Relaxed surfaces of LiCa5F10S2Bi (I4mm)

Miller indices refer to the conventional cell with roughly a = 3.9 Å, c = 38.1 Å. A slab's termination, or an adsorbate's site, needn't be the most stable one. Unless it was free, the lattice is the bulk crystal's, which may come from another functional.

A (001) slab (1 Bi, 5 Ca, 10 F, 1 Li and 2 S atoms), relaxed in r2SCAN with the first 9 atoms held:
19
Lattice="3.8797 0 0 0 3.8797 0 0 0 31.6461" pbc="T T F"
Ca 0 0 11.982
F 1.94 0 13.361
F 0 1.94 13.361
Ca 1.94 1.94 14.688
F 1.94 0 16.068
F 0 1.94 16.068
Ca 0 0 17.396
F 1.94 0 18.768
F 0 1.94 18.768
Li 0 0 7.574
F 1.94 0 7.941
F 0 1.94 7.941
Ca 1.94 1.94 9.261
F 1.94 0 10.63
F 0 1.94 10.63
Ca 1.94 1.94 20.108
S 0 0 21.326
Bi 0 0 23.82
S 1.94 1.94 24.251

A (100) slab (6 Bi, 30 Ca, 60 F, 6 Li and 12 S atoms), relaxed in r2SCAN with the first 38 atoms held:
114
Lattice="3.8797 0 0 0 38.3424 0 0 0 24.7191" pbc="T T F"
F 1.94 0.517 11.39
Ca 0 1.82 11.39
F 1.94 3.213 11.39
F 1.94 5.921 11.39
Ca 0 7.247 11.39
F 1.94 8.628 11.39
F 1.94 11.328 11.39
Ca 0 12.641 11.39
S 0 16.696 11.39
Li 0 19.241 11.39
F 1.94 19.689 11.39
F 1.94 22.384 11.39
Ca 0 23.712 11.39
F 1.94 25.092 11.39
F 1.94 27.799 11.39
Ca 0 29.127 11.39
F 1.94 30.499 11.39
S 0 33.058 11.39
Bi 0 35.541 11.39
Li 1.94 0.07 13.329
F 0 0.517 13.329
F 0 3.213 13.329
Ca 1.94 4.541 13.329
F 0 5.921 13.329
F 0 8.628 13.329
Ca 1.94 9.956 13.329
F 0 11.328 13.329
S 1.94 13.887 13.329
Bi 1.94 16.37 13.329
F 0 19.689 13.329
Ca 1.94 20.991 13.329
F 0 22.384 13.329
F 0 25.092 13.329
Ca 1.94 26.419 13.329
F 0 27.799 13.329
F 0 30.499 13.329
Ca 1.94 31.813 13.329
S 1.94 35.867 13.329
F 1.94 12.298 6.924
S 0 16.094 7.289
S 0 32.995 7.436
Bi 0 35.371 7.353
F 1.94 0.601 7.523
F 1.94 3.19 7.543
F 1.94 22.269 7.526
F 1.94 27.805 7.537
F 1.94 6.123 7.559
F 1.94 8.74 7.582
F 1.94 24.883 7.571
F 1.94 30.374 7.618
Ca 0 1.873 7.687
Ca 0 7.358 7.71
Ca 0 13.056 7.679
F 1.94 19.125 7.749
Ca 0 23.601 7.718
Ca 0 29.109 7.699
Li 0 18.892 7.766
Bi 1.94 16.352 9.05
S 1.94 35.898 9.082
F 0 11.333 9.278
Li 1.94 0.055 9.431
Ca 1.94 4.575 9.403
Ca 1.94 20.866 9.402
Ca 1.94 26.378 9.375
Ca 1.94 31.809 9.39
F 0 0.525 9.463
F 0 3.249 9.474
F 0 5.948 9.463
F 0 8.675 9.528
Ca 1.94 9.997 9.469
F 0 19.634 9.497
F 0 22.304 9.505
F 0 25.053 9.469
F 0 27.756 9.49
F 0 30.495 9.499
S 1.94 13.893 9.625
S 0 33.064 15.094
F 1.94 0.463 15.222
F 1.94 3.133 15.214
F 1.94 8.585 15.23
F 1.94 11.324 15.221
F 1.94 22.42 15.245
F 1.94 27.847 15.192
Ca 0 1.695 15.317
F 1.94 5.882 15.25
Ca 0 7.207 15.344
Ca 0 12.638 15.329
Li 0 19.226 15.288
F 1.94 19.696 15.256
Ca 0 23.746 15.316
F 1.94 25.119 15.256
Ca 0 29.168 15.25
F 1.94 30.504 15.441
S 0 16.727 15.637
Bi 0 35.523 15.669
Ca 1.94 4.43 17.001
Ca 1.94 9.938 17.02
Ca 1.94 21.044 17.032
Ca 1.94 26.529 17.01
Ca 1.94 32.227 17.04
Li 1.94 38.063 16.953
F 0 38.296 16.971
F 0 5.712 17.149
F 0 11.203 17.101
F 0 27.911 17.137
F 0 3.097 17.193
F 0 8.634 17.182
F 0 19.772 17.196
F 0 22.361 17.176
F 0 25.295 17.161
S 1.94 13.824 17.283
Bi 1.94 16.2 17.366
S 1.94 35.265 17.431
F 0 31.469 17.795

A (105) slab (3 Bi, 15 Ca, 30 F, 3 Li and 6 S atoms), relaxed in r2SCAN with the first 25 atoms held:
57
Lattice="3.8797 0 0 -1.9398 21.4851 0 0 0 25.9506" pbc="T T F"
F 1.94 8.356 10.972
Li 0 17.169 11.082
F 1.94 17.568 11.284
F 0 5.072 11.484
Bi 1.94 13.731 11.517
Ca 0 9.529 11.565
F 1.94 1.78 11.993
Ca 1.94 6.257 12.083
F 1.94 19.973 12.501
Ca 0 2.964 12.592
F 0 7.481 12.703
F 0 16.692 13.015
Ca 0 21.159 13.101
F 1.94 4.196 13.215
S 0 13.146 13.395
Ca 1.94 17.855 13.603
F 0 0.905 13.724
S 1.94 9.765 13.858
F 0 19.097 14.232
F 1.94 6.605 14.434
Li 0 15.417 14.544
F 1.94 15.817 14.746
F 0 3.32 14.946
Ca 0 7.777 15.027
Bi 1.94 11.979 14.979
F 1.94 11.148 7.538
F 0 6.796 8.084
Ca 0 11.595 8.546
F 1.94 3.526 8.555
Ca 1.94 7.927 8.729
F 0 0.251 9.043
F 0 9.27 9.112
Ca 0 4.649 9.186
Ca 1.94 1.385 9.686
F 0 18.56 9.686
F 1.94 5.934 9.78
S 0 14.387 9.815
Ca 1.94 19.616 10.188
F 0 2.65 10.284
S 1.94 11.374 10.641
F 0 20.91 10.818
F 1.94 0.077 15.41
Ca 1.94 4.515 15.553
F 1.94 18.322 15.902
Ca 0 1.268 16.034
F 0 5.709 16.057
F 0 15.075 16.461
Ca 0 19.522 16.517
F 1.94 2.476 16.675
Ca 1.94 16.312 17.007
F 1.94 20.721 17.161
S 1.94 8.145 17.297
S 0 11.562 17.369
F 0 17.499 17.656
Li 0 14.131 18.053
F 1.94 14.498 18.366
Bi 1.94 10.157 18.547

A (103) slab (3 Bi, 15 Ca, 30 F, 3 Li and 6 S atoms), relaxed in r2SCAN with the first 24 atoms held:
57
Lattice="3.8797 0 0 -1.9398 20.035 0 0 0 27.5123" pbc="T T F"
F 0 3.975 11.508
Ca 0 10.969 11.604
F 0 18.276 11.795
Ca 1.94 19.523 12.173
F 0 6.566 12.294
F 1.94 0.82 12.578
Ca 1.94 7.836 12.68
S 0 14.849 12.782
F 0 9.149 13.079
F 1.94 3.412 13.364
Li 0 17.284 13.521
Ca 0 4.681 13.75
F 1.94 17.713 13.651
S 1.94 11.598 13.822
F 1.94 6.002 14.151
F 0 0.257 14.434
Bi 1.94 13.973 14.543
Ca 1.94 1.528 14.82
F 1.94 8.586 14.935
F 0 2.848 15.22
Ca 0 9.843 15.316
F 0 17.149 15.507
Ca 1.94 18.396 15.886
F 0 5.439 16.007
F 1.94 11.092 7.507
Ca 0 12.113 8.23
S 0 15.258 8.543
F 0 7.637 8.585
Ca 1.94 8.893 9.022
F 0 10.179 9.364
F 1.94 4.516 9.663
Li 0 18.098 9.968
F 1.94 18.212 9.968
Ca 0 5.768 10.081
S 1.94 12.628 10.223
Bi 1.94 15.164 10.316
F 1.94 7.101 10.448
F 0 1.409 10.737
Ca 1.94 2.642 11.147
F 1.94 9.671 11.192
F 0 19.75 16.294
Ca 1.94 6.743 16.391
F 0 7.966 16.68
S 0 13.764 16.908
F 1.94 2.368 17.008
Ca 0 3.659 17.425
Li 0 16.245 17.369
S 1.94 10.464 17.542
F 1.94 16.714 17.453
F 1.94 4.931 17.866
F 1.94 19.343 18.079
Bi 1.94 12.681 18.37
Ca 1.94 0.617 18.462
F 0 1.875 18.903
F 0 16.43 19.346
Ca 1.94 17.658 19.512
F 0 18.967 20.024
